Relaxed structures: Fm-3m BaF2(111) on R-3m Ca2AsI(0001)

2 cells of BaF2(111) on 2 of Ca2AsI(0001), with [10-1] along [11-20]; the film is strained by +0.4% and +0.4% in the plane and −0.2% along its normal. The learned potential PET-MAD placed the film on the substrate, for up to three pairs of terminations. DFT then relaxed up to 6 Å on each side of the interface, with the rest of the substrate held and the rest of the film rigid, and the same atoms of each slab alone.

The interface (6 As, 12 Ba, 12 Ca, 24 F and 6 I atoms), relaxed in r2SCAN+rVV10:
60
Lattice="-2.186 3.7862 0 -6.5579 -3.7862 0 0 0 57.6" pbc="T T F"
I -2.314 1.185 7.093
Ca -2.337 3.697 9.107
Ca -4.257 0.061 9.298
As -6.56 -1.265 10.526
As -4.376 2.517 10.785
Ca -6.616 1.226 12.052
Ca -2.135 1.288 12.134
I -4.372 0 14.343
I 0 0 14.343
Ca -6.558 -1.262 16.602
Ca -2.186 -1.262 16.602
As -4.372 -2.524 18.045
As -2.186 1.262 18.045
Ca -4.372 0 19.488
Ca 0 0 19.488
I -6.558 -1.262 21.747
I -2.186 -1.262 21.747
Ca -4.334 -2.498 24.033
Ca -2.23 1.24 23.971
As -6.552 -3.779 25.325
As -4.386 -0.004 25.542
Ca -6.663 -1.318 26.803
Ca -2.069 -1.19 26.945
I -2.104 1.316 28.916
F -6.294 -1.096 31.027
F -2.054 -1.173 31.298
Ba -6.374 -3.667 31.93
Ba -4.187 0.12 32.021
F -1.951 1.411 32.849
F -4.233 -2.431 32.883
F -6.38 -3.671 34.581
F -4.185 0.121 34.623
Ba -4.195 -2.41 35.515
Ba -1.996 1.384 35.5
F -6.375 -1.144 36.389
F -2.003 -1.144 36.389
F -4.186 -2.404 38.171
F -2.001 1.382 38.171
Ba -6.374 -1.142 39.053
Ba -2.002 -1.142 39.053
F -6.375 -3.668 39.933
F -4.189 0.118 39.933
F -6.372 -1.142 41.716
F -2.001 -1.142 41.716
Ba -6.374 -3.667 42.598
Ba -4.188 0.12 42.598
F -4.189 -2.406 43.478
F -2.003 1.38 43.478
F -6.372 -3.666 45.261
F -4.186 0.12 45.261
Ba -4.193 -2.405 46.154
Ba -2.007 1.381 46.154
F -6.374 -1.143 47.054
F -2.002 -1.143 47.054
F -4.188 -2.409 48.795
F -2.002 1.378 48.795
Ba -6.377 -1.149 49.694
Ba -2.005 -1.149 49.694
F -6.373 -3.671 50.505
F -4.188 0.115 50.505

The strained slab of Fm-3m BaF2(111) alone (12 Ba and 24 F atoms), relaxed in r2SCAN+rVV10:
36
Lattice="-2.186 3.7862 0 -6.5579 -3.7862 0 0 0 33.6" pbc="T T F"
F -6.373 -1.147 7.126
F -2.003 -1.144 7.119
Ba -6.377 -3.672 7.933
Ba -4.192 0.114 7.936
F -4.188 -2.409 8.832
F -2.003 1.375 8.831
F -6.374 -3.667 10.572
F -4.188 0.12 10.575
Ba -4.19 -2.409 11.474
Ba -2.004 1.375 11.475
F -6.375 -1.147 12.365
F -2.003 -1.147 12.365
F -4.187 -2.407 14.148
F -2.001 1.379 14.148
Ba -6.375 -1.146 15.029
Ba -2.003 -1.146 15.029
F -6.375 -3.671 15.91
F -4.189 0.115 15.91
F -6.373 -1.145 17.692
F -2.001 -1.145 17.692
Ba -6.375 -3.67 18.574
Ba -4.189 0.116 18.574
F -4.189 -2.409 19.455
F -2.003 1.377 19.455
F -6.373 -3.669 21.238
F -4.187 0.117 21.238
Ba -4.194 -2.408 22.13
Ba -2.008 1.378 22.13
F -6.375 -1.146 23.03
F -2.003 -1.146 23.03
F -4.188 -2.412 24.772
F -2.002 1.374 24.772
Ba -6.377 -1.152 25.67
Ba -2.005 -1.152 25.67
F -6.374 -3.675 26.481
F -4.188 0.112 26.481
